Relaxed structures: amorphous B40Mo32W18Ti10

A learned potential made each cell by melting and quenching, and DFT then relaxed it at 0 K.

A cell of the glass, with its volume free (40 B, 32 Mo, 10 Ti and 18 W atoms), relaxed in r2SCAN:
100
Lattice="10.6129 0 0 0 10.6129 0 0 0 10.6129" pbc="T T T"
Mo 2.812 6.599 0.064
Mo 8.457 0.06 0.367
B 3.794 1.905 0.498
W 5.44 6.607 0.614
Mo 7.982 7.78 0.887
B 2.14 8.594 1.124
Mo 5.85 9.511 1.131
Mo 4.451 4.01 1.187
Mo 1.34 4.965 1.217
W 1.747 2.287 1.326
W 0.563 10.254 1.283
B 10.007 1.646 1.439
W 8.89 4.995 1.531
Ti 3.198 0.003 1.618
Mo 5.929 1.511 1.595
W 0.186 7.45 1.786
B 10.321 3.294 1.916
B 6.636 4.223 1.926
B 3.614 5.776 2.021
B 9.299 9.184 1.965
B 7.052 6.019 2.215
Mo 3.997 8.062 2.43
B 9.418 0.307 2.538
B 3.781 2.139 2.458
B 6.353 7.622 2.483
Mo 8.332 2.333 2.885
B 1.83 9.025 2.851
Mo 7.518 9.968 3.16
Mo 2.601 3.9 3.446
W 2.198 6.517 3.491
Mo 8.455 7.231 3.527
Mo 4.613 0.186 3.585
Mo 0.371 1.68 3.575
Mo 10.354 4.69 3.654
Ti 5.283 5.871 3.678
B 6.708 1.282 3.823
Mo 10.362 9.432 3.945
W 5.354 3.05 4.002
Mo 7.684 4.596 4.035
B 0.101 6.962 4.02
B 2.074 10.189 4.233
W 5.788 8.458 4.494
Mo 3.031 1.709 5.042
B 1.138 3.233 5.018
B 3.76 7.321 5.08
B 7.312 2.464 5.173
B 7.152 6.406 5.263
B 9.879 7.566 5.337
W 1.532 8.111 5.472
W 8.756 0.473 5.566
Mo 5.935 0.562 5.679
Ti 9.563 2.981 5.699
Ti 3.714 4.917 5.748
B 8.952 5.236 5.891
Ti 0.802 5.382 5.944
Mo 3.68 9.545 5.94
Mo 7.886 8.507 6.063
Mo 0.921 0.312 6.229
B 10.161 9.114 6.206
W 6.685 4.41 6.468
Ti 5.495 6.996 6.755
B 5.827 9.232 6.835
B 7.875 6.335 6.896
Mo 4.348 2.662 7.12
B 2.923 0.8 7.213
Ti 1.469 2.848 7.325
B 7.162 10.302 7.338
B 0.906 8.971 7.441
W 10.017 7.154 7.504
W 7.326 1.967 7.639
B 2.922 4.461 7.692
Mo 2.827 7.317 7.679
Mo 9.204 4.415 7.989
B 4.589 8.697 7.969
B 2.65 9.762 8.002
W 9.248 9.784 8.129
W 4.925 0.288 8.2
Mo 9.893 1.642 8.322
Ti 1.235 5.454 8.724
B 7.011 3.981 8.802
Mo 4.773 5.077 8.753
W 7.197 6.31 8.993
B 4.862 7.295 9.03
Mo 6.644 8.929 9.114
B 8.652 8.033 9.285
Ti 2.086 0.891 9.444
Mo 5.411 2.568 9.638
Mo 1.174 8.574 9.594
W 2.791 3.517 9.726
B 10.492 10.409 9.788
B 8.336 4.702 9.998
B 6.438 0.568 10.066
Mo 10.566 3.511 10.114
W 9.857 6.398 10.136
Mo 3.835 8.998 10.076
B 4.643 0.525 10.475
B 10.533 1.333 10.456
Ti 8.001 2.601 10.543
B 6.441 4.517 10.479
B 9.768 8.832 10.512

A cell of the glass, with its volume free (40 B, 32 Mo, 10 Ti and 18 W atoms), relaxed in r2SCAN:
100
Lattice="10.6428 0 0 0 10.6428 0 0 0 10.6428" pbc="T T T"
W 2.326 10.466 0.289
W 3.035 5.018 0.351
W 3.936 2.186 0.558
B 2 7.19 0.635
Mo 10.312 1.581 0.716
B 1.698 3.158 0.74
Mo 10.336 7.363 0.824
B 6.921 10.372 0.804
B 0.051 9.892 0.999
Mo 7.199 6.27 1.074
B 5.722 0.899 1.347
Mo 0.097 4.514 1.439
B 1.893 1.635 1.537
W 8.317 3.758 1.48
Ti 5.398 4.331 1.503
Ti 4.129 7.481 1.658
B 6.248 8.092 1.832
Ti 8.332 8.781 1.928
W 1.576 8.816 2.28
Mo 8.088 0.921 2.375
B 3.586 5.362 2.623
Mo 3.411 0.269 2.705
B 9.752 2.546 2.82
W 2.67 3.371 2.797
B 10.264 7.859 2.886
Mo 5.808 9.868 2.937
W 0.53 0.629 2.995
B 7.03 5.07 2.976
Mo 1.504 6.227 2.971
Mo 5.419 2.005 3.186
Ti 9.149 5.97 3.381
Mo 6.279 7.172 3.693
B 4.04 6.536 3.813
B 8.485 10.01 3.878
B 8.967 8.327 4.015
Mo 7.56 3.188 4.055
W 0.454 3.815 4.236
Mo 4.938 4.525 4.3
B 2 10.165 4.406
Ti 3.64 8.593 4.472
B 3.791 2.498 4.631
B 7.159 5.314 4.726
W 0.548 8.273 4.722
Mo 9.454 1.446 4.885
B 2.724 3.939 5.035
B 5.699 9.172 5.094
Mo 6.958 0.46 5.228
B 0.206 5.961 5.167
B 0.542 10.599 5.303
Ti 4.24 0.447 5.46
B 5.624 2.399 5.483
Mo 1.775 1.751 5.615
Ti 2.397 6.644 5.646
W 8.282 7.003 5.709
Mo 9.114 4.479 5.905
Ti 5.341 6.911 6.043
Mo 9.342 9.49 6.004
B 3.732 5.036 6.054
B 7.012 8.857 6.103
B 7.82 2.422 6.38
W 6.382 4.335 6.684
Mo 3.867 3.088 6.829
W 1.39 4.58 6.844
Mo 1.937 9.424 6.797
W 10.217 2.495 7.144
B 3.593 7.868 7.167
Mo 10.459 7.075 7.321
Mo 5.117 9.478 7.459
B 8.426 5.752 7.638
W 8.38 0.525 7.724
W 5.921 1.547 7.727
B 1.766 2.578 7.803
B 2.077 7.334 7.88
B 10.025 4.829 7.959
Mo 3.806 5.696 8.1
Ti 7.813 8.194 8.143
B 9.92 9.248 8.215
Mo 3.329 1.217 8.516
W 8.113 3.471 8.506
Ti 0.671 0.555 8.581
B 2.672 3.862 8.748
Mo 6.458 5.999 8.819
B 3.057 9.754 8.854
B 6.777 10.322 9.038
B 9.362 1.709 9.341
B 9.683 7.854 9.339
Mo 5.095 3.663 9.373
Mo 0.435 3.444 9.474
Mo 1.16 5.966 9.462
Mo 1.037 8.71 9.557
Mo 3.622 7.765 9.667
W 9.052 5.612 9.816
W 8.887 10.071 10.226
Mo 4.878 10.486 10.227
B 1.765 1.787 10.339
Mo 7.16 1.822 10.348
B 7.099 4.319 10.343
B 8.362 7.719 10.401
Mo 6.256 8.404 10.359
B 5.018 6.087 10.546

A cell of the glass, with its volume free (40 B, 32 Mo, 10 Ti and 18 W atoms), relaxed in r2SCAN:
100
Lattice="10.6327 0 0 0 10.6327 0 0 0 10.6327" pbc="T T T"
Ti 10.141 0.729 0.101
Mo 6.777 6.142 0.139
Mo 0.975 9.126 0.051
Mo 5.023 8.217 0.209
B 5.152 4.32 0.347
B 6.932 3.92 0.355
B 1.596 6.84 0.492
Mo 3.641 10.402 0.648
Mo 5.446 2.009 0.853
B 2.821 8.186 0.933
Mo 9.062 4.472 1.199
W 9.904 7.002 1.193
Mo 3.794 6.017 1.283
W 1.743 1.406 1.448
B 9.058 2.302 1.542
Mo 1.239 4.736 1.465
W 7.475 8.631 1.492
B 5.757 10.222 1.548
B 0.037 2.829 1.569
B 7.438 2.823 1.7
B 1.957 9.685 1.938
B 5.818 6.97 2.107
W 7.865 0.602 2.255
W 6.178 4.526 2.365
W 10.202 9.693 2.384
B 10.173 1.401 2.5
Ti 1.43 7.606 2.629
Ti 3.737 3.43 2.687
Ti 4.236 8.631 2.724
B 6.344 2.351 3.003
Mo 7.887 6.409 3.021
W 4.701 0.838 3.214
B 2.458 5.366 3.297
B 9.783 7.703 3.318
B 6.257 9.773 3.271
B 6.304 7.972 3.611
Ti 1.12 3.02 3.793
Ti 8.508 3.256 3.761
Ti 4.875 6.09 3.998
Ti 2.277 10.454 4.017
W 0.164 5.635 4.093
W 8.168 9.113 4.409
B 6.923 4.949 4.482
Mo 10.029 0.761 4.651
W 2.673 7.363 4.694
Mo 6.926 0.814 4.769
B 8.555 5.345 4.832
B 9.106 7.025 4.827
B 3.402 2.114 4.858
Ti 5.494 3.288 4.973
Mo 0.227 8.513 5.2
Mo 4.97 9.228 5.22
Mo 2.937 4.446 5.35
B 4.916 1.196 5.493
B 8.383 2.152 5.654
Mo 6.873 6.92 5.701
B 0.934 10.407 5.798
B 3.459 0.535 6.009
B 0.849 4.436 5.955
B 8.619 0.386 6.131
W 1.647 1.753 6.343
B 8.817 7.898 6.311
Mo 7.521 4.215 6.529
Mo 4.054 6.699 6.635
W 9.7 5.716 6.654
Ti 9.987 2.992 6.886
Mo 1.333 6.784 6.886
Mo 2.534 9.36 6.983
B 4.584 4.575 7.129
Mo 7.66 9.48 7.342
W 5.205 0.044 7.449
W 4.058 2.443 7.409
B 5.931 5.761 7.444
Mo 7.53 1.65 7.631
Mo 10.349 10.444 7.599
B 9.822 7.965 7.736
Mo 2.249 4.711 7.99
Mo 5.461 8.091 8.204
B 0.521 1.677 8.343
Mo 7.911 6.737 8.326
B 1.994 2.581 8.444
B 0.715 8.539 8.412
B 9.525 1.766 8.763
Mo 6.155 3.885 8.865
B 5.756 1.771 8.974
B 8.6 0.207 9.075
Mo 2.212 0.489 9.125
B 4.16 9.712 9.141
Mo 8.699 4.503 9.213
W 4.378 5.665 9.265
Mo 2.749 7.692 9.271
Mo 0.147 6.359 9.362
B 4.379 0.907 9.475
B 7.05 8.216 9.839
Mo 0.434 3.212 9.949
W 9.128 8.783 9.867
W 6.495 10.445 9.978
W 7.929 2.11 10.244
B 2.186 5.4 10.165
Mo 3.31 3.126 10.252

A cell of the glass, with its volume free (40 B, 32 Mo, 10 Ti and 18 W atoms), relaxed in r2SCAN:
100
Lattice="10.6473 0 0 0 10.6473 0 0 0 10.6473" pbc="T T T"
B 5.791 10.421 0.267
Mo 9.713 10.48 0.284
Mo 8.44 6.048 0.447
Ti 1.911 0.74 0.561
Ti 6.997 8.53 0.571
Mo 6.24 1.964 0.654
B 6.291 6.117 0.728
B 7.55 0.195 0.75
Mo 0.146 2.621 0.909
B 10.521 5.353 0.923
B 5.027 7.318 0.934
Mo 4.29 5.264 1.176
W 3.838 9.163 1.188
Mo 6.973 4.132 1.833
B 4.851 3.216 1.913
Mo 9.616 8.022 1.911
B 0.741 4.539 2.061
Mo 1.449 6.818 2.125
B 8.469 10.082 2.069
Ti 8.55 1.775 2.181
Mo 3.934 1.151 2.423
W 2.596 3.429 2.484
Mo 6.229 10.418 2.532
B 1.583 1.409 2.699
Mo 9.314 5.089 2.844
Mo 6.642 6.723 2.758
B 7.803 8.803 2.993
Mo 10.541 0.111 3.078
Mo 4.138 7.396 3.252
Ti 2.298 9.695 3.319
B 2.701 5.696 3.643
B 0.469 8.448 3.634
W 6.088 2.367 3.725
Mo 0.232 3.034 3.72
B 4.515 9.551 3.692
B 0.866 5.286 3.791
B 10.334 6.829 3.771
W 4.751 4.64 3.858
B 7.115 4.766 3.967
B 3.811 2.527 4.28
W 7.891 0.386 4.433
Ti 8.586 3.115 4.717
Mo 6.404 8.52 4.699
W 9.253 8.665 4.786
B 6.112 6.093 4.896
Ti 1.977 1.439 5.13
W 8.356 6.224 5.141
B 10.187 1.173 5.209
W 2.183 4.178 5.222
B 3.457 6.17 5.189
Mo 4.765 0.479 5.295
W 1.383 7.083 5.27
Mo 0.885 9.69 5.746
Mo 3.837 8.442 5.803
B 6.69 1.881 5.881
B 4.861 5.347 5.975
B 9.385 10.482 6.071
B 0.069 2.573 6.166
W 4.393 3.105 6.31
Mo 6.942 4.275 6.311
B 2.888 10.39 6.309
Mo 10.19 4.818 6.417
B 9.856 7.233 6.61
B 8.089 7.956 6.626
Mo 7.027 9.948 6.711
W 5.98 7.089 6.904
Mo 8.567 1.622 7.046
W 3.246 5.772 7.525
Mo 1.657 3.427 7.746
B 5.439 0.338 7.809
B 10.072 2.968 7.848
Mo 9.632 9.23 7.789
B 5.308 4.727 7.861
W 2.147 8.835 7.925
B 8.465 3.796 7.997
W 8.299 6.187 8.034
B 4.066 7.71 7.998
Mo 6.16 2.439 8.235
Ti 3.295 1.11 8.31
Mo 0.678 6.683 8.291
B 3.943 3.557 8.393
B 7.285 8.359 8.467
Ti 0.335 1.031 8.715
Mo 4.978 9.317 9.111
Mo 7.462 0.006 9.202
Ti 10.092 4.609 9.412
Mo 5.678 6.624 9.395
B 5.299 0.899 9.49
B 4.073 4.906 9.572
W 6.938 4.396 9.71
Ti 9.226 7.946 9.786
B 2.892 9.841 9.806
Mo 8.661 2.376 9.891
B 1.707 2.545 9.866
W 3.061 7.185 10.06
W 3.874 2.773 10.471
Mo 1.864 4.794 10.523
B 4.047 0.387 10.552
B 0.446 6.665 10.592
W 1.04 8.854 10.613

A cell of the glass, with its volume free (40 B, 32 Mo, 10 Ti and 18 W atoms), relaxed in r2SCAN:
100
Lattice="10.6433 0 0 0 10.6433 0 0 0 10.6433" pbc="T T T"
Mo 8.145 0.915 0.391
B 3.962 6.791 0.354
Mo 3.476 4.43 0.498
W 6.379 7.621 0.845
B 2.777 2.193 0.856
Mo 5.679 10.305 0.895
B 10.33 0.431 0.983
Mo 1.743 6.474 1.071
B 5.637 3.96 1.296
Ti 8.645 9.097 1.304
B 9.354 3.64 1.387
B 10.214 7.252 1.415
W 1.066 3.554 1.528
B 8.535 6.873 1.5
W 3.599 8.655 1.483
W 0.8 9.171 1.514
B 9.973 1.942 1.741
W 7.553 4.99 2.06
Mo 6.584 2.122 2.193
Mo 4.814 5.84 2.337
B 7.17 10.586 2.525
Mo 1.64 1.048 2.623
Mo 3.953 2.844 2.575
Ti 10.233 5.354 2.784
B 5.348 8.372 2.888
B 2.41 9.614 3.051
W 9.337 0.309 3.203
B 10.529 2.404 3.272
B 5.869 3.972 3.273
Mo 2.376 5.125 3.4
Mo 4.878 0.087 3.468
Mo 7.154 7.154 3.502
Ti 9.704 7.887 3.611
B 3.798 8.838 3.845
B 0.671 9.768 3.755
Mo 1.721 7.648 3.928
B 7.063 0.843 4.013
Ti 8.263 3.044 3.969
B 4.418 4.515 4.22
B 3.293 1.574 4.385
B 8.564 5.393 4.39
B 3.178 3.31 4.688
Ti 4.264 6.865 4.687
W 0.917 3.53 4.848
Ti 7.487 9.299 4.853
Mo 5.43 2.491 4.973
Mo 0.203 1.16 5.205
W 2.455 10.213 5.159
Mo 6.397 5.063 5.343
B 6.046 0.304 5.38
Mo 0.207 6.079 5.517
B 6.301 7.446 5.591
B 4.299 0.67 5.657
Mo 8.141 1.224 5.914
Ti 10.413 9.344 5.931
W 4.855 9.136 6.114
Mo 9.139 3.904 6.243
Mo 3.157 4.941 6.234
W 8.365 6.765 6.151
Mo 2.687 2.116 6.618
B 6.869 3.161 6.565
W 2.209 7.582 6.714
B 1.304 0.25 6.956
B 8.59 8.646 7.002
B 6.872 8.383 7.092
W 5.394 6.592 7.405
Mo 5.657 1.025 7.492
Mo 10.577 1.94 7.631
B 9.475 5.579 7.788
W 0.868 4.647 7.881
Mo 3.198 10.238 7.943
Ti 4.942 3.698 7.998
B 3.834 8.021 8
B 1.081 9.489 7.994
Mo 7.43 4.878 8.107
W 10.439 7.588 8.102
Ti 8.179 10.369 8.067
Mo 7.795 2.254 8.457
B 3.894 1.685 8.578
B 9.432 3.922 8.55
Mo 3.184 5.952 8.921
Mo 7.915 7.549 8.991
W 5.508 8.905 9.043
W 2.323 2.892 9.347
B 4.725 0.356 9.476
B 6.533 0.382 9.523
B 1.054 6.376 9.526
Mo 2.226 8.359 9.628
W 10.219 9.888 9.738
Mo 10.228 2.49 10.14
B 1.395 4.792 10.15
Mo 5.66 5.525 10.093
B 7.411 9.495 10.127
Mo 5.253 2.284 10.344
B 3.747 9.856 10.264
W 1.859 0.497 10.447
Ti 9.822 5.44 10.427
B 0.116 7.702 10.434
Mo 7.573 3.645 10.54
B 7.75 6.017 10.63

A cell of the glass, with its volume free (40 B, 32 Mo, 10 Ti and 18 W atoms), relaxed in r2SCAN:
100
Lattice="10.6262 0 0 0 10.6262 0 0 0 10.6262" pbc="T T T"
Mo 8.99 3.83 0.082
B 2.311 4.577 0.179
Mo 4.629 4.459 0.253
Mo 3.543 6.806 0.274
Mo 9.079 7.078 0.259
B 2.803 10.409 0.804
B 7.245 10.588 0.892
B 3.902 8.981 1.039
Mo 3.458 2.276 1.103
Mo 1.302 8.414 1.108
Mo 0.769 2.865 1.201
Ti 0.333 5.395 1.187
Ti 7.028 5.583 1.325
Mo 6.376 2.225 1.373
W 8.93 1.397 1.647
W 9.3 9.307 1.632
Mo 6.084 8.382 1.718
B 4.77 5.973 2.006
Ti 0.984 0.483 2.11
Mo 2.699 4.895 2.414
B 10.376 7.35 2.397
B 9.014 6.218 2.45
B 2.472 9.567 2.529
W 4.189 0.266 2.64
Mo 8.875 3.847 2.678
B 1.461 6.82 2.718
Mo 3.557 7.702 2.917
Mo 5.667 4.154 3.161
Mo 7.044 10.391 3.195
B 10.516 2.104 3.3
B 0.457 3.742 3.31
B 5.786 6.594 3.3
B 7.605 2.035 3.522
Mo 2.365 2.304 3.67
B 4.268 5.758 3.775
W 8.843 8.129 3.98
Mo 0.946 8.725 4.044
B 2.432 10.521 3.985
Mo 10.507 5.75 4.133
B 6.572 8.006 4.146
Mo 9.362 0.239 4.175
B 1.709 4.361 4.243
Mo 7.683 5.674 4.33
W 5.421 1.924 4.497
B 7.165 3.446 4.76
W 4.841 9.502 4.816
Mo 2.333 6.354 4.883
B 3.404 0.803 5.103
W 9.236 2.895 5.137
B 7.571 1.144 5.172
Ti 3.617 4.105 5.286
Ti 0.901 0.982 5.396
Ti 5.195 6.647 5.595
B 5.827 4.091 5.755
B 9.213 6.764 5.841
B 7.546 7.365 5.795
B 3.439 8.134 5.764
W 7.302 9.524 5.888
B 9.445 5.02 6.015
Mo 0.848 3.878 6.107
B 1.678 7.999 6.203
Mo 10.288 9.102 6.42
B 4.829 2.747 6.597
W 5.116 0.538 6.775
W 2.625 9.933 6.847
W 6.975 2.483 6.957
Mo 9.122 0.879 7.077
Mo 7.296 5.411 7.072
Mo 0.499 6.245 7.088
Mo 2.753 2.286 7.294
B 2.44 4.728 7.457
B 0.337 2.204 7.56
B 0.706 0.493 7.723
W 3.181 6.937 7.701
Ti 9.17 3.793 7.948
W 4.725 4.561 7.853
B 1.329 8.326 7.905
Ti 5.258 8.724 7.945
B 8.482 9.523 7.886
B 7.057 10.544 7.949
W 8.838 7.327 8.128
B 3.878 0.154 8.515
Ti 4.917 2.116 9.069
W 0.956 3.931 9.082
B 2.964 5.214 9.249
B 8.208 5.531 9.319
Mo 10.391 9.526 9.262
B 9.963 5.523 9.4
B 3.121 3.393 9.489
W 6.791 3.903 9.481
W 2.804 9.085 9.548
W 2.165 1.151 9.632
Mo 7.561 1.426 9.579
Mo 6.231 6.686 9.576
Ti 1.109 6.835 9.586
Mo 10.181 1.543 9.653
Mo 7.409 9.095 9.879
B 5.011 8.417 10.268
Mo 4.989 10.621 10.521
B 8.901 10.605 10.585
